Relaxed structures: Rh2In9

In Rh2In9, one Rh atom in 8 was replaced by Co or Pt. All runs used one cell of 44 atoms, in which the atoms and the lattice relaxed.

Rh2In9 (P21/c), relaxed in PBEsol:
{"group": "P2_1/c", "cell": {"a": 6.951, "b": 7.003, "c": 9.704, "beta": 93.75}, "sites": [["In", "2a", 0, 0, 0], ["In", "4e", 0.0902, 0.2114, 0.7317], ["In", "4e", 0.2061, 0.6132, 0.0458], ["In", "4e", 0.3951, 0.1977, 0.9954], ["In", "4e", 0.4066, 0.5288, 0.7685], ["Rh", "4e", 0.2618, 0.6218, 0.3335]]}

Rh2In9 (P21/c), relaxed in r2SCAN+rVV10:
{"group": "P2_1/c", "cell": {"a": 6.966, "b": 7.026, "c": 9.694, "beta": 93.53}, "sites": [["In", "2a", 0, 0, 0], ["In", "4e", 0.0909, 0.209, 0.7294], ["In", "4e", 0.2074, 0.6148, 0.0462], ["In", "4e", 0.3948, 0.1951, 0.9954], ["In", "4e", 0.4058, 0.5243, 0.7709], ["Rh", "4e", 0.2616, 0.6237, 0.333]]}

Rh2In9 (P21/c), relaxed in HSE06:
{"group": "P2_1/c", "cell": {"a": 6.997, "b": 7.045, "c": 9.761, "beta": 93.37}, "sites": [["In", "2a", 0, 0, 0], ["In", "4e", 0.0889, 0.2084, 0.7296], ["In", "4e", 0.2101, 0.6161, 0.0461], ["In", "4e", 0.3932, 0.1951, 0.9964], ["In", "4e", 0.4076, 0.529, 0.7688], ["Rh", "4e", 0.2602, 0.622, 0.3331]]}

Rh2In9 (P21/c), relaxed in HISS:
{"group": "P2_1/c", "cell": {"a": 6.966, "b": 7.014, "c": 9.695, "beta": 93.37}, "sites": [["In", "2a", 0, 0, 0], ["In", "4e", 0.0888, 0.2063, 0.7281], ["In", "4e", 0.2117, 0.6172, 0.0462], ["In", "4e", 0.3926, 0.1938, 0.9964], ["In", "4e", 0.407, 0.5267, 0.7697], ["Rh", "4e", 0.2601, 0.623, 0.3328]]}

Co substituting for Rh in Rh2In9 (P21/c), 1 in 8, relaxed in r2SCAN:
44
Lattice="-6.998 7.049 -0.0658 -6.9959 -7.0468 -0.0681 6.3501 0.0007 9.7865" pbc="T T T"
In -9.759 1.373 -0.051
In -2.766 1.355 0.013
In -5.575 -4.349 0.408
In -5.527 2.664 0.394
Rh -8.917 -0.864 1.52
Rh -1.932 -0.881 1.604
In -6.508 4.969 2.149
In -3.011 -3.349 2.187
In -6.498 -2.038 2.15
In -2.976 3.692 2.202
In -11.331 0.163 2.539
In -4.33 0.159 2.605
In -0.795 1.436 2.637
In -7.802 1.474 2.553
Rh -5.386 -4.401 3.2
Rh -5.384 2.647 3.188
In -8.756 -0.792 4.33
In -1.784 -0.837 4.388
In -7.366 -3.508 4.74
In -4.579 -2.171 4.81
In -4.553 4.906 4.766
In -3.057 -4.887 4.857
In -0.302 -3.511 4.879
In -3.097 2.149 4.891
In -5.902 0.817 5.261
In 1.137 0.895 5.41
Rh -2.26 -2.655 6.473
Rh -2.264 4.406 6.466
In -6.826 -1.48 7.017
In 0.164 -1.409 7.071
In -3.305 -0.16 7.062
In 3.623 -0.166 7.137
In -1.142 -4.997 7.494
In -4.652 -3.762 7.469
In -1.064 2.084 7.49
In -4.666 3.362 7.455
Rh -5.713 0.874 8.049
Co 1.269 0.869 8.13
In -2.107 4.339 9.247
In -2.062 -2.699 9.253
In -4.873 -1.375 9.634
In 2.098 -1.336 9.678
In -0.635 0.028 9.671
In -0.644 7.03 9.717

Co substituting for Rh in Rh2In9 (P21/c), 1 in 8, relaxed in PBEsol:
44
Lattice="-6.9376 6.9935 -0.0346 -6.9332 -6.989 -0.0377 6.2518 0.0002 9.7086" pbc="T T T"
In -9.676 1.387 -0.009
In -2.758 1.368 0.022
In -5.542 -4.285 0.417
In -5.507 2.682 0.403
Rh -8.852 -0.839 1.548
Rh -1.932 -0.854 1.6
In -2.995 -3.285 2.218
In -6.458 -1.998 2.203
In -2.964 3.698 2.229
In -6.472 4.96 2.201
In -11.239 0.2 2.542
In -7.742 1.493 2.545
In -4.3 0.197 2.584
In -0.799 1.46 2.593
Rh -5.346 -4.348 3.209
Rh -5.345 2.646 3.2
In -8.674 -0.765 4.354
In -1.754 -0.799 4.386
In -3.06 -4.875 4.847
In -4.548 -2.126 4.8
In -0.379 3.509 4.798
In -4.528 4.892 4.759
In -0.32 -3.484 4.859
In -3.094 2.109 4.882
In -5.892 0.786 5.248
In 1.073 0.842 5.35
Rh -2.277 -2.65 6.445
Rh -2.279 4.354 6.442
In -6.804 -1.49 7.045
In 0.122 -1.424 7.073
In -3.311 -0.194 7.066
In 3.554 -0.199 7.107
In -1.16 -4.983 7.43
In -4.645 -3.772 7.417
In -1.084 2.034 7.427
In -4.655 3.301 7.409
Rh -5.692 0.851 8.036
Co 1.231 0.843 8.084
In -2.065 -2.7 9.225
In -2.101 4.279 9.222
In -4.867 -1.387 9.601
In 2.046 -1.354 9.62
In -0.659 0.031 9.639
In -0.685 6.981 9.672

Co substituting for Rh in Rh2In9 (P21/c), 1 in 8, relaxed in r2SCAN+rVV10:
44
Lattice="-6.9558 7.0149 -0.0506 -6.9531 -7.0122 -0.0528 6.2909 0.0004 9.7116" pbc="T T T"
In -9.703 1.374 -0.028
In -2.761 1.357 0.02
In -5.552 -4.316 0.41
In -5.513 2.667 0.396
Rh -8.871 -0.857 1.533
Rh -1.93 -0.872 1.6
In -2.991 -3.329 2.187
In -6.46 -2.019 2.158
In -2.958 3.676 2.199
In -6.472 4.958 2.157
In -11.272 0.166 2.541
In -7.76 1.475 2.545
In -4.312 0.163 2.597
In -0.796 1.44 2.61
Rh -5.354 -4.376 3.189
Rh -5.352 2.638 3.177
In -8.702 -0.775 4.33
In -1.764 -0.814 4.375
In -7.332 -3.489 4.723
In -4.533 4.888 4.743
In -3.054 -4.871 4.836
In -0.315 -3.493 4.844
In -4.556 -2.151 4.786
In -3.092 2.132 4.872
In -5.889 0.803 5.235
In 1.103 0.872 5.363
Rh -2.265 -2.645 6.439
Rh -2.268 4.381 6.435
In -6.794 -1.485 6.996
In 0.152 -1.414 7.037
In -3.294 -0.162 7.031
In 3.589 -0.169 7.09
In -1.152 -4.981 7.438
In -4.645 -3.749 7.425
In -1.072 2.063 7.435
In -4.658 3.345 7.416
Rh -5.69 0.867 8.008
Co 1.252 0.86 8.076
In -2.06 -2.701 9.208
In -2.098 4.301 9.204
In -4.862 -1.376 9.581
In 2.07 -1.338 9.614
In -0.65 0.026 9.612
In -0.668 6.998 9.65

Co substituting for Rh in Rh2In9 (P21/c), 1 in 8, relaxed in HSE06:
44
Lattice="-6.9854 7.0347 -0.0652 -6.9849 -7.034 -0.0672 6.3382 0.0012 9.792" pbc="T T T"
In -9.733 1.378 -0.061
In -6.973 7.012 -0.061
In -2.74 1.36 0.014
In -5.557 -4.338 0.402
In -5.499 2.66 0.384
Rh -8.898 -0.848 1.524
Rh -1.923 -0.865 1.608
In -3.014 -3.308 2.214
In -6.501 -2.03 2.162
In -2.976 3.721 2.231
In -6.513 4.954 2.158
In -11.304 0.197 2.513
In -7.774 1.474 2.546
In -4.314 0.191 2.584
In -0.782 1.44 2.634
Rh -5.384 -4.377 3.199
Rh -5.377 2.657 3.189
In -8.748 -0.785 4.344
In -1.787 -0.833 4.399
In -7.35 -3.501 4.751
In -4.58 -2.162 4.821
In -4.554 4.905 4.775
In -3.047 -4.885 4.851
In -0.302 -3.507 4.885
In -3.084 2.137 4.892
In -5.884 0.808 5.255
In 1.137 0.875 5.39
Rh -2.254 -2.667 6.478
Rh -2.259 4.384 6.473
In -6.831 -1.481 7.034
In 0.144 -1.406 7.086
In -3.31 -0.196 7.089
In 3.602 -0.197 7.167
In -4.634 -3.799 7.448
In -4.656 3.325 7.436
In -1.129 -4.992 7.493
In -1.051 2.082 7.489
Rh -5.71 0.857 8.053
Co 1.245 0.855 8.121
In -2.066 -2.696 9.267
In -2.116 4.331 9.26
In -4.87 -1.383 9.646
In 2.084 -1.336 9.691
In -0.634 0.032 9.68

Co substituting for Rh in Rh2In9 (P21/c), 1 in 8, relaxed in HISS:
44
Lattice="-6.955 7.0036 -0.0679 -6.9545 -7.003 -0.0692 6.3145 0.0007 9.7264" pbc="T T T"
In -9.69 1.365 -0.065
In -6.941 6.974 -0.068
In -2.717 1.346 0.017
In -5.529 -4.329 0.399
In -5.46 2.628 0.382
Rh -8.859 -0.85 1.512
Rh -1.912 -0.87 1.599
In -6.47 -2.03 2.127
In -6.481 4.915 2.122
In -2.998 -3.307 2.19
In -2.956 3.692 2.211
In -11.258 0.182 2.5
In -7.737 1.453 2.535
In -4.299 0.172 2.574
In -0.774 1.413 2.63
Rh -5.359 -4.364 3.171
Rh -5.351 2.637 3.161
In -8.719 -0.781 4.317
In -1.795 -0.841 4.367
In -7.328 -3.483 4.7
In -4.535 4.877 4.739
In -3.025 -4.852 4.814
In -0.297 -3.489 4.849
In -4.568 -2.165 4.791
In -3.068 2.133 4.86
In -5.851 0.812 5.217
In 1.15 0.89 5.363
Rh -2.24 -2.651 6.437
Rh -2.246 4.371 6.43
In -6.794 -1.468 6.968
In 0.147 -1.383 7.02
In -3.286 -0.181 7.031
In 3.591 -0.183 7.118
In -4.61 -3.772 7.407
In -1.029 2.098 7.449
In -4.641 3.328 7.39
In -1.119 -4.96 7.45
Rh -5.68 0.859 7.991
Co 1.241 0.857 8.063
In -2.059 -2.682 9.204
In -2.122 4.318 9.194
In -4.846 -1.372 9.577
In 2.069 -1.315 9.623
In -0.639 0.034 9.599

Pt substituting for Rh in Rh2In9 (P21/c), 1 in 8, relaxed in r2SCAN:
44
Lattice="-7.0131 7.0592 -0.0538 -7.0141 -7.0602 -0.0619 6.3522 0.0062 9.8083" pbc="T T T"
In -6.995 -0.015 -0.042
In -9.774 1.376 -0.04
In -2.749 1.382 0.048
In -7.004 7.049 -0.048
In -5.584 -4.373 0.43
In -5.611 2.751 0.428
Rh -8.955 -0.886 1.541
Rh -1.942 -0.878 1.608
In -2.975 -3.385 2.215
In -6.536 -2.077 2.185
In -3.01 3.7 2.199
In -6.515 5.042 2.219
In -11.332 0.178 2.553
In -4.348 0.172 2.611
In -7.827 1.46 2.57
In -0.825 1.49 2.633
Rh -5.398 -4.409 3.216
Rh -5.406 2.661 3.21
In -8.768 -0.845 4.323
In -1.753 -0.808 4.405
In -4.566 -2.144 4.763
In -7.391 3.509 4.779
In -4.584 4.904 4.812
In -3.141 -4.912 4.925
In -3.108 2.172 4.881
In -0.308 3.513 4.914
In -5.916 0.834 5.29
In 1.057 0.757 5.294
Rh -2.281 -2.647 6.474
Rh -2.278 4.417 6.479
In -6.87 -1.453 7.053
In 0.162 -1.527 7.12
In -3.343 -0.162 7.062
In 3.729 -0.146 7.132
In -1.144 -4.99 7.51
In -4.684 -3.618 7.497
In -1.209 2.045 7.503
In -4.667 3.377 7.506
Rh -5.732 0.89 8.086
Pt 1.294 0.91 8.116
In -2.086 -2.701 9.269
In -2.065 4.359 9.28
In -4.895 -1.35 9.67
In 2.128 -1.398 9.758

Pt substituting for Rh in Rh2In9 (P21/c), 1 in 8, relaxed in PBEsol:
44
Lattice="-6.9563 6.9984 -0.0242 -6.9582 -7.0004 -0.0315 6.2598 0.006 9.7385" pbc="T T T"
In -6.943 -0.014 -0.014
In -9.702 1.39 0.004
In -6.947 6.99 -0.019
In -2.732 1.4 0.059
In -5.559 -4.306 0.436
In -5.583 2.751 0.439
Rh -8.895 -0.861 1.57
Rh -1.939 -0.852 1.605
In -6.499 -2.032 2.234
In -2.998 3.706 2.238
In -2.967 -3.317 2.251
In -6.48 5.023 2.265
In -11.248 0.212 2.559
In -4.322 0.207 2.581
In -7.769 1.471 2.565
In -0.818 1.498 2.597
Rh -5.363 -4.353 3.226
Rh -5.372 2.655 3.222
In -8.7 -0.81 4.356
In -1.751 -0.776 4.404
In -0.391 -3.515 4.816
In -4.548 -2.1 4.763
In -4.56 4.887 4.808
In -3.137 -4.897 4.919
In -3.108 2.125 4.873
In -0.327 3.481 4.891
In 1.019 0.732 5.257
In -5.907 0.799 5.28
Rh -2.295 -2.642 6.452
Rh -2.29 4.359 6.457
In -6.85 -1.468 7.081
In 0.124 -1.538 7.118
In -3.351 -0.2 7.081
In 3.668 -0.184 7.121
In -1.225 1.999 7.447
In -1.16 -4.972 7.451
In -4.672 -3.626 7.454
In -4.656 3.307 7.455
Rh -5.716 0.863 8.077
Pt 1.254 0.881 8.077
In -2.094 -2.704 9.251
In -2.075 4.296 9.259
In -4.895 -1.366 9.649
In 2.073 -1.412 9.699

Pt substituting for Rh in Rh2In9 (P21/c), 1 in 8, relaxed in r2SCAN+rVV10:
44
Lattice="-6.9709 7.0263 -0.0402 -6.972 -7.0273 -0.0484 6.2956 0.0062 9.7345" pbc="T T T"
In -6.956 -0.014 -0.029
In -9.721 1.377 -0.017
In -6.96 7.017 -0.034
In -2.735 1.383 0.054
In -5.565 -4.337 0.426
In -5.587 2.749 0.426
Rh -8.909 -0.879 1.552
Rh -1.939 -0.871 1.604
In -2.959 -3.365 2.21
In -6.497 -2.057 2.193
In -2.99 3.683 2.196
In -6.481 5.023 2.222
In -11.275 0.177 2.554
In -4.331 0.174 2.596
In -7.788 1.46 2.564
In -0.823 1.488 2.611
Rh -5.366 -4.386 3.203
Rh -5.376 2.651 3.196
In -8.712 -0.831 4.321
In -1.744 -0.79 4.389
In -4.546 -2.128 4.741
In -0.382 -3.529 4.804
In -4.562 4.888 4.787
In -3.129 -4.896 4.9
In -3.102 2.154 4.86
In -0.316 3.494 4.884
In 1.036 0.746 5.253
In -5.902 0.818 5.259
Rh -2.284 -2.637 6.44
Rh -2.28 4.393 6.446
In -6.84 -1.453 7.027
In -3.332 -0.164 7.029
In 0.147 -1.524 7.082
In 3.699 -0.149 7.086
In -1.152 -4.974 7.456
In -4.672 -3.605 7.454
In -1.217 2.028 7.454
In -4.658 3.359 7.462
Rh -5.708 0.883 8.042
Pt 1.275 0.902 8.059
In -2.079 -2.702 9.225
In -2.062 4.328 9.233
In -4.882 -1.352 9.616
In 2.097 -1.397 9.688

Pt substituting for Rh in Rh2In9 (P21/c), 1 in 8, relaxed in HSE06:
44
Lattice="-7.0073 7.0462 -0.0483 -7.0076 -7.0464 -0.0556 6.3384 0.0052 9.8058" pbc="T T T"
In -6.991 -0.019 -0.035
In -9.759 1.383 -0.038
In -2.74 1.391 0.042
In -6.998 7.039 -0.043
In -5.572 -4.355 0.422
In -5.601 2.753 0.422
Rh -8.944 -0.866 1.551
Rh -1.937 -0.858 1.612
In -2.979 -3.343 2.246
In -6.547 -2.069 2.202
In -3.016 3.732 2.232
In -6.526 5.038 2.232
In -11.316 0.215 2.536
In -4.338 0.21 2.587
In -7.81 1.462 2.569
In -0.811 1.491 2.625
Rh -5.4 -4.384 3.219
Rh -5.409 2.673 3.213
In -8.769 -0.835 4.345
In -1.762 -0.797 4.42
In -0.382 -3.541 4.833
In -4.571 -2.13 4.772
In -4.59 4.903 4.823
In -3.137 -4.913 4.927
In -3.104 2.161 4.878
In -0.311 3.506 4.916
In -5.908 0.827 5.287
In 1.06 0.751 5.286
Rh -2.28 -2.659 6.478
Rh -2.275 4.391 6.484
In -6.88 -1.458 7.072
In 0.144 -1.538 7.135
In -3.354 -0.199 7.096
In 3.715 -0.184 7.161
In -1.136 -4.988 7.499
In -4.678 -3.645 7.476
In -1.208 2.03 7.495
In -4.662 3.335 7.482
Rh -5.739 0.872 8.09
Pt 1.279 0.888 8.117
In -2.102 -2.705 9.284
In -2.078 4.345 9.292
In -4.906 -1.355 9.684
In 2.114 -1.405 9.766

Pt substituting for Rh in Rh2In9 (P21/c), 1 in 8, relaxed in HISS:
44
Lattice="-6.9778 7.0211 -0.0497 -6.9758 -7.0192 -0.0551 6.3118 0.003 9.7338" pbc="T T T"
In -6.957 -0.02 -0.033
In -9.71 1.37 -0.039
In -2.725 1.379 0.042
In -6.97 7.015 -0.043
In -5.535 -4.35 0.422
In -5.568 2.736 0.417
Rh -8.904 -0.87 1.54
Rh -1.929 -0.864 1.604
In -2.958 -3.35 2.222
In -6.52 -2.08 2.17
In -2.999 3.701 2.205
In -6.498 5.005 2.202
In -11.273 0.197 2.523
In -4.325 0.191 2.577
In -7.775 1.441 2.562
In -0.815 1.474 2.622
Rh -5.376 -4.377 3.192
Rh -5.386 2.655 3.184
In -8.742 -0.842 4.309
In -1.756 -0.805 4.386
In -4.55 -2.128 4.733
In -7.361 3.487 4.744
In -3.083 2.165 4.841
In -4.577 4.875 4.786
In -3.121 -4.886 4.892
In -0.304 3.497 4.885
In 1.061 0.756 5.246
In -5.869 0.837 5.251
Rh -2.268 -2.64 6.434
Rh -2.265 4.384 6.439
In -6.849 -1.434 7.005
In -3.332 -0.18 7.033
In 0.148 -1.52 7.067
In 3.707 -0.166 7.101
In -4.664 -3.613 7.424
In -4.647 3.341 7.436
In -1.13 -4.955 7.458
In -1.205 2.036 7.452
Rh -5.713 0.877 8.028
Pt 1.273 0.893 8.055
In -2.102 -2.685 9.211
In -2.075 4.337 9.222
In -4.888 -1.342 9.608
In 2.103 -1.395 9.696
